Relaxed crystal structures

Co6Al5Si (Cmmm), relaxed in r2SCAN:
{"group": "Cmmm", "cell": {"a": 4.016, "b": 12.056, "c": 5.549}, "sites": [["Co", "4k", 0, 0, 0.2591], ["Co", "8n", 0, 0.3372, 0.2541], ["Al", "2b", 0.5, 0, 0], ["Al", "4i", 0, 0.1672, 0], ["Al", "4j", 0, 0.169, 0.5], ["Si", "2c", 0.5, 0, 0.5]]}
